Relaxed structures from a DFT study of an O vacancy in amorphous InGaZnO4 (cooled at 3 K/ps)

They can include metastable forms and reference structures, such as a clean host or a free molecule. Learned potentials proposed many of the starting structures, and made any amorphous part.

A periodic cell (Ga24In24O95Zn24, charge +2), relaxed in r2SCAN:
167
Lattice="12.8569 0 0 0 12.8569 0 0 0 12.8569" pbc="T T T"
Ga 2.158 1.104 0.227
In 7.996 3.046 0.24
Zn 2.444 11.209 0.225
O 3.632 0.034 0.321
O 6.771 9.363 0.43
O 0.896 12.547 0.367
Zn 10.15 0.001 0.515
O 6.337 4.583 0.739
O 8.065 6.812 0.831
In 5.491 0.825 0.875
Zn 3.869 8.79 0.862
Ga 4.524 4.288 0.988
O 10.975 6.246 1.037
O 0.794 5.474 1.211
Zn 7.409 11.062 1.168
O 0.043 8.86 1.273
Zn 0.268 3.485 1.446
In 10.797 9.979 1.386
O 4.233 2.53 1.563
O 7.211 1.746 1.657
O 9.234 11.556 1.681
O 1.418 1.913 1.776
O 9.28 4.017 1.775
Ga 6.878 8.192 1.86
O 2.787 10.243 1.926
Zn 12.519 7.155 1.976
O 11.143 0.668 2.111
O 6.019 12.028 2.085
O 3.837 5.459 2.213
Zn 10.321 2.397 2.332
In 0.255 0.113 2.416
In 7.69 5.301 2.423
O 5.007 8.848 2.409
Ga 2.027 5.587 2.564
Ga 10.711 5.23 2.659
O 8.085 9.234 2.776
O 11.741 3.647 2.887
In 4.442 11.1 2.92
In 1.301 9.279 2.984
O 6.452 6.808 3.087
O 2.24 7.346 3.22
O 0.224 11.064 3.224
In 2.99 2.094 3.264
Ga 7.322 2.178 3.413
O 10.829 9.297 3.389
Zn 9.582 12.609 3.384
In 4.404 7.122 3.452
O 12.186 6.171 3.565
O 3.376 12.817 3.648
O 1.801 4.074 3.683
O 9.39 6.111 3.679
O 9.091 1.726 3.806
O 6.914 3.927 3.816
Zn 9.418 8.085 3.948
Ga 7.577 10.074 4.303
O 0.849 0.854 4.413
O 6.24 1.216 4.53
Zn 12.84 3.772 4.589
O 5.771 10.675 4.641
O 8.344 11.702 4.692
In 11.847 10.457 4.858
O 10.968 12.436 4.882
O 0.482 8.754 4.969
O 3.702 2.704 5.121
Zn 6.119 5.124 5.102
O 4.278 5.894 5.15
Zn 9.679 2.499 5.434
Zn 2.808 4.457 5.428
O 8.159 8.758 5.435
O 3.049 10.232 5.417
In 2.284 12.357 5.357
Ga 12.249 0.737 5.539
In 12.711 6.794 5.463
O 11.738 2.525 5.694
Zn 9.574 5.916 5.715
Ga 5.34 2.249 5.769
In 6.614 12.359 5.782
O 0.68 4.988 6.076
O 7.547 6.1 6.132
O 5.29 8.208 6.089
Ga 4.735 9.937 6.082
O 10.865 7.303 6.232
O 0.698 11.209 6.217
O 9.544 4.107 6.425
Ga 1.558 9.461 6.354
Zn 9.712 11.988 6.445
O 5.909 3.803 6.625
Ga 7.068 7.815 6.631
Ga 4.07 6.747 6.844
O 11.036 10.529 6.885
O 2.519 7.814 6.982
O 5.878 1.032 7.086
O 9.591 1.256 7.058
O 2.827 0.33 7.155
O 5.372 11.113 7.322
O 12.342 0.409 7.395
O 3.157 4.954 7.374
O 8.026 11.89 7.4
In 7.8 4.486 7.536
Zn 11.23 8.689 7.571
In 11.264 2.328 7.85
O 0.436 9.259 7.912
Ga 12.516 11.285 8.015
Zn 4.578 3.759 8.079
O 5.427 6.517 8.074
Zn 1.322 0.953 8.177
In 1.243 4.767 8.199
In 7.875 0.995 8.282
O 7.663 8.5 8.26
In 4.446 0.235 8.493
O 0.425 2.773 8.557
O 0.391 6.632 8.688
Ga 1.73 7.942 8.703
In 7.01 10.605 8.742
O 8.94 5.721 8.784
O 7.579 2.949 8.872
O 3.819 2.217 9.018
O 1.043 12.082 9.228
Ga 8.853 7.466 9.258
O 10.572 8.249 9.382
O 2.76 9.283 9.439
O 6.352 12.713 9.506
O 11.571 11.075 9.679
O 10.675 3.087 9.796
Ga 4.903 6.26 9.786
O 5.076 4.417 9.959
O 3.091 6.767 9.978
Ga 2.243 10.919 9.989
Zn 11.926 6.942 10.056
O 8.829 0.612 10.214
O 5.595 9.865 10.192
O 3.704 12.04 10.203
Zn 9.589 4.67 10.288
O 1.613 4.499 10.35
O 8.287 10.292 10.434
Zn 6.658 3.408 10.47
In 3.368 3.27 10.744
In 0.169 2.869 10.759
In 10.261 10.007 10.833
O 11.956 1.054 10.918
Ga 10.206 1.62 10.902
Zn 3.866 8.576 10.93
Ga 7.199 0.405 11.069
O 8.402 7.328 11.07
O 10.745 5.956 11.327
O 5.636 7.118 11.254
Ga 5.006 11.282 11.298
In 12.666 12.007 11.294
In 7.012 8.856 11.353
O 1.946 1.955 11.515
O 8.064 4.398 11.482
Ga 2.284 6.043 11.577
O 0.44 6.796 11.64
O 1.245 10.411 11.554
O 6.469 1.957 11.816
Zn 6.931 5.916 12.181
O 3.442 4.672 12.339
O 3.961 10.122 12.27
O 6.399 12.105 12.254
Zn 1.015 8.617 12.422
O 12.314 3.72 12.522
O 2.778 7.687 12.541
O 11.053 11.325 12.505
O 9.587 1.7 12.633
Ga 12.182 5.541 12.564
Ga 9.624 7.044 12.581
O 10.276 8.766 12.598

A periodic cell (Ga24In24O95Zn24, charge +2), relaxed in HSE06:
167
Lattice="12.8569 0 0 0 12.8569 0 0 0 12.8569" pbc="T T T"
Ga 2.15 1.119 0.239
In 7.997 3.039 0.241
Zn 2.459 11.235 0.234
O 3.627 0.061 0.322
O 6.781 9.353 0.418
O 0.893 12.567 0.382
Zn 10.167 0.004 0.534
O 6.329 4.582 0.733
O 8.072 6.81 0.821
In 5.49 0.827 0.865
Zn 3.87 8.817 0.857
Ga 4.519 4.286 0.979
O 10.977 6.233 1.02
O 0.795 5.46 1.224
Zn 7.402 11.057 1.17
O 0.048 8.858 1.279
In 10.788 9.981 1.377
Zn 0.258 3.486 1.456
O 4.234 2.53 1.562
O 7.193 1.758 1.657
O 9.237 11.553 1.683
O 1.424 1.917 1.798
O 9.27 4.017 1.775
Zn 12.54 7.13 1.941
Ga 6.87 8.193 1.854
O 2.798 10.259 1.94
O 11.156 0.675 2.124
O 5.995 12.027 2.063
O 3.825 5.443 2.21
In 0.258 0.112 2.428
Zn 10.322 2.403 2.362
In 7.686 5.299 2.408
O 5.004 8.834 2.404
Ga 2.022 5.58 2.576
Ga 10.706 5.243 2.653
O 8.057 9.245 2.777
O 11.733 3.664 2.901
In 4.439 11.119 2.933
In 1.304 9.283 2.971
O 6.443 6.797 3.054
O 2.244 7.352 3.192
O 0.241 11.064 3.226
In 3.01 2.089 3.257
Ga 7.325 2.186 3.412
In 4.401 7.104 3.416
O 10.817 9.339 3.379
Zn 9.574 12.604 3.395
O 12.171 6.191 3.551
O 1.801 4.085 3.711
O 9.383 6.13 3.655
O 3.376 12.821 3.668
O 9.089 1.725 3.811
O 6.912 3.934 3.801
Zn 9.413 8.108 3.926
Ga 7.561 10.078 4.306
O 0.839 0.826 4.425
O 6.271 1.216 4.547
Zn 12.831 3.779 4.614
O 5.763 10.684 4.64
O 8.33 11.697 4.709
In 11.864 10.464 4.849
O 10.966 12.424 4.89
O 0.49 8.75 4.957
O 3.727 2.697 5.097
Zn 6.125 5.126 5.102
O 4.287 5.922 5.141
Zn 2.844 4.452 5.417
In 12.683 6.803 5.439
O 8.154 8.764 5.425
O 3.056 10.246 5.445
In 2.286 12.358 5.37
Ga 12.246 0.72 5.549
Zn 9.688 2.478 5.458
O 11.742 2.505 5.723
Zn 9.549 5.924 5.691
Ga 5.355 2.245 5.768
In 6.619 12.357 5.8
O 0.621 5.015 6.094
O 7.532 6.112 6.143
O 5.298 8.224 6.128
Ga 4.741 9.945 6.09
O 10.855 7.302 6.221
O 0.703 11.204 6.209
Ga 1.56 9.458 6.343
O 9.493 4.118 6.375
Zn 9.713 11.965 6.452
O 5.906 3.801 6.619
Ga 7.076 7.829 6.629
Ga 4.074 6.76 6.838
O 11.053 10.522 6.877
O 2.532 7.829 6.989
O 5.878 1.028 7.085
O 9.603 1.259 7.088
O 2.838 0.326 7.159
O 5.405 11.111 7.317
O 12.349 0.386 7.401
O 3.131 4.945 7.352
O 8.032 11.902 7.416
In 7.801 4.485 7.526
Zn 11.218 8.683 7.563
In 11.289 2.276 7.877
O 0.441 9.258 7.898
Ga 12.528 11.256 8.02
Zn 4.575 3.785 8.08
O 5.399 6.485 8.079
Zn 1.325 0.931 8.182
In 1.228 4.769 8.187
In 7.882 0.998 8.291
O 7.67 8.5 8.257
In 4.453 0.258 8.498
O 0.424 2.768 8.566
O 0.408 6.633 8.707
Ga 1.729 7.947 8.694
In 7.02 10.608 8.744
O 8.922 5.715 8.787
O 7.56 2.948 8.85
O 3.83 2.227 9.025
O 1.042 12.063 9.23
Ga 8.85 7.46 9.256
O 10.567 8.241 9.377
O 2.734 9.276 9.468
O 6.355 12.722 9.5
O 11.588 11.046 9.695
O 10.671 3.065 9.791
Ga 4.899 6.252 9.794
O 5.071 4.413 9.973
O 3.097 6.763 9.99
Ga 2.247 10.922 10.003
Zn 11.927 6.941 10.056
O 8.823 0.62 10.219
O 5.615 9.867 10.187
O 3.716 12.031 10.184
O 1.605 4.493 10.334
Zn 9.585 4.66 10.282
O 8.296 10.276 10.426
Zn 6.661 3.401 10.464
In 3.353 3.285 10.731
In 0.18 2.857 10.76
In 10.259 10 10.831
O 11.96 1.046 10.918
Ga 10.209 1.613 10.909
Zn 3.859 8.567 10.937
Ga 7.192 0.41 11.065
O 8.408 7.337 11.066
O 5.649 7.119 11.244
O 10.744 5.951 11.319
In 7.016 8.853 11.346
Ga 5.014 11.277 11.281
In 12.659 11.999 11.303
O 1.952 1.975 11.53
O 8.065 4.382 11.486
Ga 2.283 6.046 11.576
O 1.251 10.437 11.572
O 0.441 6.785 11.654
O 6.477 1.955 11.82
Zn 6.939 5.911 12.182
O 6.39 12.111 12.239
O 3.434 4.671 12.332
O 3.962 10.132 12.256
Zn 1.022 8.623 12.427
O 12.33 3.716 12.512
Ga 12.174 5.527 12.549
O 2.778 7.693 12.541
O 11.053 11.319 12.508
O 9.584 1.694 12.632
Ga 9.626 7.046 12.573
O 10.282 8.766 12.595

A periodic cell (Ga24In24O95Zn24, charge +2), relaxed in r2SCAN:
167
Lattice="12.8569 0 0 0 12.8569 0 0 0 12.8569" pbc="T T T"
O 3.397 7.523 0.094
O 9.699 9.105 0.125
O 3.695 0.053 0.182
Ga 2.199 1.096 0.173
In 8.069 3.009 0.224
Zn 2.478 11.147 0.239
O 0.985 12.498 0.404
Zn 10.23 0.026 0.52
O 6.75 9.345 0.639
O 11.072 6.28 0.663
O 6.433 4.54 0.802
In 5.512 0.814 0.89
O 8.072 6.833 0.947
Zn 4.147 8.956 1.09
Ga 4.649 4.212 1.171
Zn 7.421 11.129 1.188
Zn 0.424 3.547 1.319
O 0.121 8.991 1.271
O 1.269 5.429 1.371
In 10.877 10.12 1.432
Zn 12.841 7.08 1.518
O 7.274 1.706 1.633
O 9.42 4.023 1.679
O 9.242 11.634 1.712
O 1.513 1.926 1.758
O 4.37 2.473 1.758
O 2.891 10.26 2.017
O 11.287 0.68 2.088
Ga 7.024 8.183 2.073
O 6.03 12.057 2.139
Zn 10.479 2.43 2.305
In 0.375 0.104 2.448
In 7.788 5.245 2.43
Ga 10.849 5.287 2.42
O 3.976 5.402 2.403
O 5.19 8.943 2.715
O 11.905 3.753 2.778
Ga 2.207 5.559 2.932
In 1.362 9.272 3.034
O 8.288 9.014 3.141
In 4.528 11.113 3.088
O 6.523 6.72 3.187
In 3.005 2.007 3.332
O 12.225 6.433 3.256
Ga 7.394 2.107 3.383
O 2.349 7.367 3.417
O 11.059 9.524 3.417
Zn 9.631 12.604 3.393
O 9.522 6.06 3.515
In 4.517 7.177 3.573
O 0.675 11.201 3.596
O 9.195 1.725 3.724
Zn 9.907 8.012 3.818
O 3.43 12.793 3.75
O 7.102 3.866 3.863
O 1.85 4.047 3.941
O 0.932 0.957 4.445
O 6.41 1.174 4.599
Zn 12.818 3.848 4.604
Ga 7.761 9.974 4.58
O 5.928 10.654 4.755
O 8.466 11.675 4.777
O 11.08 12.473 4.801
Zn 6.195 5.103 5.03
In 12.023 10.537 4.992
O 4.344 5.79 5.143
O 3.794 2.576 5.156
O 0.584 8.808 5.177
In 12.579 6.922 5.284
Ga 12.24 0.871 5.441
Zn 9.592 2.55 5.373
In 2.214 12.292 5.375
Zn 3.009 4.294 5.522
Zn 9.471 5.845 5.545
O 3.136 10.27 5.482
O 11.654 2.601 5.585
O 10.591 7.478 5.691
Ga 5.44 2.188 5.788
In 6.696 12.312 5.87
O 5.277 8.152 6.018
O 0.29 5.137 6.105
O 7.56 6.114 6.104
O 8.133 8.984 6.078
Ga 4.828 9.915 6.128
Zn 9.718 12.125 6.407
O 9.529 4.117 6.457
O 5.881 3.794 6.606
Ga 1.792 9.467 6.551
O 0.723 11.079 6.558
Ga 4.099 6.654 6.781
Ga 6.922 7.696 6.875
O 10.96 10.62 6.857
O 9.509 1.279 6.974
O 2.631 7.758 6.965
Zn 9.941 8.921 6.986
O 5.885 0.975 7.12
O 2.791 0.326 7.159
O 12.285 0.5 7.29
O 3.097 4.952 7.369
O 5.395 11.04 7.428
In 7.731 4.45 7.524
O 8.06 11.869 7.498
In 11.16 2.443 7.741
O 5.529 6.425 7.949
Ga 12.347 11.571 8.034
Zn 1.312 1.088 8.121
Zn 4.571 3.755 8.105
In 1.079 4.861 8.115
In 7.868 0.967 8.335
O 0.316 2.822 8.407
In 4.424 0.254 8.51
O 0.537 6.866 8.603
O 7.364 8.384 8.553
O 1.891 9.596 8.55
Ga 2.108 7.762 8.789
O 10.255 8.278 8.779
In 7.01 10.566 8.843
O 7.454 2.905 8.857
O 8.591 5.665 8.922
O 3.851 2.24 9.074
Ga 8.753 7.411 9.335
O 0.974 12.321 9.279
Zn 11.801 7.36 9.584
O 11.521 11.237 9.647
O 6.306 12.68 9.573
O 10.547 2.976 9.69
Ga 5.12 6.374 9.733
Ga 2.139 10.97 9.762
O 3.474 7.294 9.894
O 5.058 4.524 9.967
O 1.572 4.472 10.14
O 3.709 11.856 10.071
O 8.812 0.562 10.24
Zn 9.619 4.651 10.228
O 5.687 9.814 10.389
Zn 6.64 3.444 10.491
O 11.239 5.678 10.476
O 8.389 10.293 10.477
In 0.175 2.92 10.66
In 3.301 3.435 10.727
Ga 10.212 1.57 10.869
In 10.37 9.971 10.858
O 11.988 1.13 11
Ga 7.184 0.397 11.103
O 5.915 7.106 11.231
O 8.672 7.34 11.21
O 11.748 8.483 11.162
Zn 4.17 8.417 11.336
Ga 4.983 11.278 11.319
In 12.729 12.078 11.266
O 1.362 10.458 11.407
O 1.945 2.033 11.521
O 8.124 4.375 11.486
In 7.229 8.921 11.55
O 6.493 1.968 11.832
Ga 12.194 5.634 11.995
O 0.808 6.781 12.101
Zn 0.504 8.808 12.103
Zn 7.055 5.88 12.241
O 6.414 12.079 12.295
O 3.995 10.112 12.354
O 12.48 3.885 12.454
O 3.51 4.547 12.542
O 11.174 11.361 12.523
O 9.649 1.69 12.619
Ga 2.397 6.034 12.764
Ga 9.628 7.319 12.836

A periodic cell (Ga24In24O95Zn24, charge +2), relaxed in HSE06:
167
Lattice="12.8569 0 0 0 12.8569 0 0 0 12.8569" pbc="T T T"
O 3.388 7.511 0.103
O 9.762 9.081 0.118
O 3.691 0.068 0.198
Ga 2.197 1.106 0.187
In 8.071 3.004 0.225
Zn 2.496 11.173 0.231
O 0.985 12.518 0.41
Zn 10.256 0.037 0.538
O 6.801 9.35 0.624
O 11.058 6.265 0.663
O 6.422 4.541 0.799
In 5.515 0.818 0.876
O 8.065 6.832 0.939
Zn 4.104 8.963 1.093
Ga 4.643 4.209 1.169
Zn 7.426 11.14 1.185
Zn 0.419 3.548 1.343
O 0.127 8.983 1.278
O 1.268 5.419 1.387
In 10.878 10.127 1.435
Zn 12.829 7.071 1.512
O 7.258 1.721 1.634
O 4.366 2.47 1.749
O 9.402 4.02 1.681
O 9.254 11.638 1.716
O 1.522 1.921 1.784
O 2.894 10.28 2.024
O 11.306 0.695 2.099
Ga 7.021 8.191 2.064
O 6.016 12.061 2.117
Zn 10.474 2.436 2.331
In 7.776 5.244 2.418
Ga 10.834 5.291 2.419
O 3.963 5.393 2.401
In 0.379 0.099 2.452
O 5.185 8.935 2.691
O 11.89 3.766 2.791
Ga 2.201 5.565 2.944
In 1.363 9.279 3.018
In 4.535 11.122 3.082
O 6.515 6.721 3.158
O 8.266 9.015 3.152
In 3.033 1.983 3.324
O 12.21 6.44 3.255
Ga 7.394 2.117 3.383
O 2.359 7.383 3.385
O 11.045 9.539 3.411
Zn 9.619 12.601 3.408
O 9.505 6.066 3.494
In 4.519 7.164 3.538
O 0.641 11.181 3.557
O 9.189 1.727 3.731
O 7.079 3.874 3.842
Zn 9.897 8.021 3.806
O 3.435 12.781 3.774
O 1.84 4.068 3.961
O 0.931 0.91 4.46
O 6.438 1.177 4.617
Zn 12.809 3.863 4.628
Ga 7.746 9.974 4.588
O 5.918 10.664 4.747
O 8.451 11.67 4.793
O 11.075 12.465 4.81
Zn 6.197 5.105 5.036
In 12.028 10.538 4.978
O 3.816 2.573 5.127
O 4.346 5.814 5.133
O 0.585 8.805 5.171
In 12.56 6.933 5.271
Ga 12.241 0.854 5.447
Zn 9.606 2.528 5.396
In 2.237 12.303 5.41
Zn 3.041 4.292 5.506
Zn 9.444 5.852 5.522
O 3.137 10.289 5.514
O 11.666 2.586 5.612
O 10.582 7.477 5.667
Ga 5.451 2.184 5.789
In 6.694 12.307 5.887
O 5.276 8.164 6.034
O 0.253 5.165 6.119
O 7.543 6.122 6.116
O 8.123 8.988 6.081
Ga 4.832 9.921 6.129
O 9.491 4.126 6.417
Zn 9.717 12.107 6.414
Ga 1.788 9.468 6.549
O 0.724 11.08 6.548
O 5.881 3.79 6.603
Ga 4.094 6.668 6.771
O 10.976 10.607 6.846
Ga 6.914 7.703 6.88
O 9.525 1.275 6.999
O 2.63 7.767 6.97
Zn 9.946 8.908 6.975
O 5.876 0.966 7.117
O 2.805 0.34 7.179
O 12.291 0.484 7.294
O 3.087 4.948 7.352
O 5.435 11.031 7.417
In 7.739 4.444 7.516
O 8.063 11.881 7.508
In 11.185 2.394 7.766
O 5.505 6.429 7.949
Ga 12.347 11.557 8.033
Zn 1.308 1.073 8.134
Zn 4.574 3.778 8.111
In 1.081 4.857 8.106
In 7.875 0.969 8.34
O 0.317 2.815 8.419
In 4.433 0.283 8.531
O 0.557 6.844 8.622
O 7.368 8.382 8.552
O 1.883 9.598 8.553
O 10.252 8.224 8.744
O 7.433 2.898 8.835
Ga 2.107 7.767 8.787
In 7.028 10.563 8.84
O 8.56 5.653 8.932
O 3.878 2.255 9.097
Ga 8.748 7.399 9.332
O 0.972 12.31 9.282
Zn 11.8 7.343 9.575
O 11.516 11.251 9.646
O 6.311 12.69 9.564
O 10.53 2.961 9.676
Ga 5.112 6.382 9.73
Ga 2.142 10.969 9.764
O 3.474 7.308 9.889
O 5.054 4.537 9.979
O 1.574 4.449 10.122
O 3.721 11.845 10.056
O 8.806 0.572 10.242
Zn 9.613 4.644 10.22
O 5.718 9.823 10.381
Zn 6.646 3.443 10.482
O 11.218 5.686 10.506
O 8.415 10.266 10.462
In 0.202 2.906 10.675
In 3.302 3.45 10.728
Ga 10.214 1.57 10.869
In 10.386 9.98 10.867
O 11.993 1.132 10.991
Ga 7.177 0.408 11.095
O 11.79 8.527 11.1
O 5.916 7.113 11.223
O 8.672 7.348 11.208
Ga 4.994 11.265 11.304
In 12.726 12.079 11.262
Zn 4.176 8.394 11.352
O 1.368 10.482 11.414
O 1.966 2.046 11.537
O 8.119 4.365 11.494
In 7.238 8.92 11.536
O 6.496 1.97 11.834
Ga 12.187 5.616 12.006
O 0.79 6.769 12.133
Zn 0.496 8.818 12.113
Zn 7.048 5.876 12.239
O 4.003 10.105 12.339
O 6.404 12.09 12.278
O 12.499 3.873 12.454
O 3.501 4.548 12.545
O 11.187 11.363 12.53
O 9.644 1.685 12.612
Ga 2.385 6.027 12.783
Ga 9.615 7.305 12.837

A periodic cell (Ga24In24O95Zn24, charge +2), relaxed in r2SCAN:
167
Lattice="12.8569 0 0 0 12.8569 0 0 0 12.8569" pbc="T T T"
Ga 2.171 1.126 0.134
Ga 9.587 7.303 0.086
O 9.641 9.104 0.109
O 3.683 0.116 0.164
In 8.06 3.007 0.242
O 3.6 7.612 0.22
Zn 2.529 11.203 0.247
Ga 2.71 6.051 0.371
O 0.987 12.507 0.377
Zn 10.211 12.838 0.517
O 6.662 9.314 0.689
O 6.448 4.518 0.82
O 10.952 6.399 0.946
Zn 12.759 7.027 0.895
In 5.488 0.779 0.954
O 8 6.848 1.013
Zn 4.416 9.157 1.052
Zn 0.385 3.576 1.201
Ga 4.67 4.151 1.186
O 0.087 8.953 1.167
Zn 7.4 11.111 1.22
O 1.137 5.481 1.353
In 10.882 10.063 1.415
O 7.261 1.67 1.642
O 1.491 1.961 1.714
O 9.392 4.003 1.702
O 9.225 11.59 1.725
O 4.403 2.46 1.855
O 2.92 10.275 1.993
O 11.259 0.656 2.078
O 3.71 5.461 2.087
Ga 6.95 8.143 2.169
O 5.961 11.979 2.151
Zn 10.458 2.409 2.291
In 0.358 0.109 2.413
In 7.82 5.229 2.462
Ga 10.885 5.279 2.458
O 11.901 3.717 2.696
O 5.177 8.878 2.821
In 1.31 9.271 2.889
Ga 1.463 5.752 3.137
O 6.434 6.606 3.219
O 8.234 8.958 3.221
In 4.47 11.093 3.193
In 2.934 2.052 3.337
In 4.339 7.029 3.325
Ga 7.38 2.106 3.386
O 2.234 7.426 3.381
O 11.063 9.458 3.406
Zn 9.616 12.594 3.387
O 0.599 11.159 3.489
O 9.593 6.037 3.594
O 12.484 6.146 3.575
O 9.179 1.712 3.727
O 3.397 12.828 3.746
O 7.122 3.86 3.905
Zn 9.875 8.007 3.868
O 1.761 4.128 4.004
O 0.907 0.947 4.416
O 6.384 1.178 4.6
Zn 12.723 3.919 4.631
Ga 7.736 9.989 4.624
O 5.921 10.673 4.795
O 8.451 11.688 4.793
O 11.066 12.472 4.794
Zn 6.223 5.214 4.998
In 12.017 10.541 4.965
O 3.781 2.625 5.135
O 4.334 5.85 5.083
O 0.54 8.836 5.252
Ga 12.218 0.882 5.424
Zn 9.541 2.552 5.372
In 2.228 12.353 5.397
Zn 3.03 4.362 5.477
In 12.546 6.981 5.53
O 3.165 10.332 5.475
O 11.615 2.609 5.554
Zn 9.518 5.828 5.616
Ga 5.439 2.247 5.766
O 10.546 7.52 5.767
In 6.683 12.343 5.9
O 7.604 6.145 6.135
O 5.309 8.197 6.153
O 8.122 9.05 6.155
Ga 4.831 9.94 6.181
O 0.112 5.124 6.26
Zn 9.711 12.152 6.41
O 9.546 4.092 6.518
Ga 1.797 9.525 6.514
O 0.729 11.155 6.514
O 5.886 3.852 6.578
Ga 4.134 6.706 6.739
Ga 6.953 7.716 6.921
O 2.65 7.802 6.918
O 10.97 10.651 6.854
O 9.493 1.298 6.98
Zn 9.922 8.988 7.047
O 5.884 1.04 7.124
O 2.808 0.384 7.166
O 12.264 0.545 7.279
O 3.077 5.006 7.348
O 5.409 11.09 7.455
O 8.06 11.896 7.523
In 7.725 4.496 7.563
In 11.124 2.533 7.708
O 5.546 6.359 7.94
Ga 12.341 11.609 8.018
Zn 1.302 1.116 8.08
Zn 4.589 3.849 8.091
In 1.069 4.896 8.104
In 7.853 1 8.343
O 0.324 2.833 8.416
In 4.429 0.357 8.525
O 1.936 9.668 8.496
O 0.604 6.938 8.619
O 7.369 8.349 8.619
Ga 2.177 7.838 8.744
O 10.24 8.344 8.848
O 7.43 2.936 8.864
O 8.739 5.651 8.937
In 7.029 10.574 8.858
O 3.796 2.344 9.045
O 0.953 12.369 9.257
Ga 8.767 7.394 9.389
Zn 11.812 7.427 9.555
O 11.551 11.181 9.634
O 6.279 12.717 9.604
O 10.604 2.951 9.728
Ga 5.151 6.414 9.73
Ga 2.162 11.045 9.705
O 3.534 7.38 9.857
O 5.063 4.564 9.988
O 3.718 11.925 10.043
O 8.781 0.57 10.238
O 1.476 4.551 10.175
Zn 9.794 4.71 10.31
O 11.525 5.631 10.295
O 5.721 9.833 10.395
Zn 6.678 3.511 10.513
O 8.4 10.281 10.497
In 0.124 2.723 10.591
In 3.291 3.488 10.734
Ga 10.17 1.554 10.889
In 10.381 9.926 10.858
Ga 7.163 0.448 11.128
O 11.916 1.029 11.076
O 5.953 7.114 11.236
O 11.819 8.481 11.179
Ga 0.182 5.46 11.301
O 8.699 7.299 11.265
Ga 5.013 11.325 11.258
In 12.722 12.011 11.27
O 1.951 2.005 11.429
Zn 4.154 8.426 11.372
O 1.424 10.501 11.355
O 8.208 4.394 11.502
In 7.246 8.921 11.591
O 6.491 2.026 11.834
Zn 0.632 8.848 11.984
O 1.13 6.84 12.079
O 12.626 3.926 12.28
Zn 7.069 5.872 12.259
O 4.005 10.184 12.302
O 6.413 12.108 12.313
O 3.538 4.491 12.546
O 11.167 11.32 12.53
O 9.617 1.66 12.64
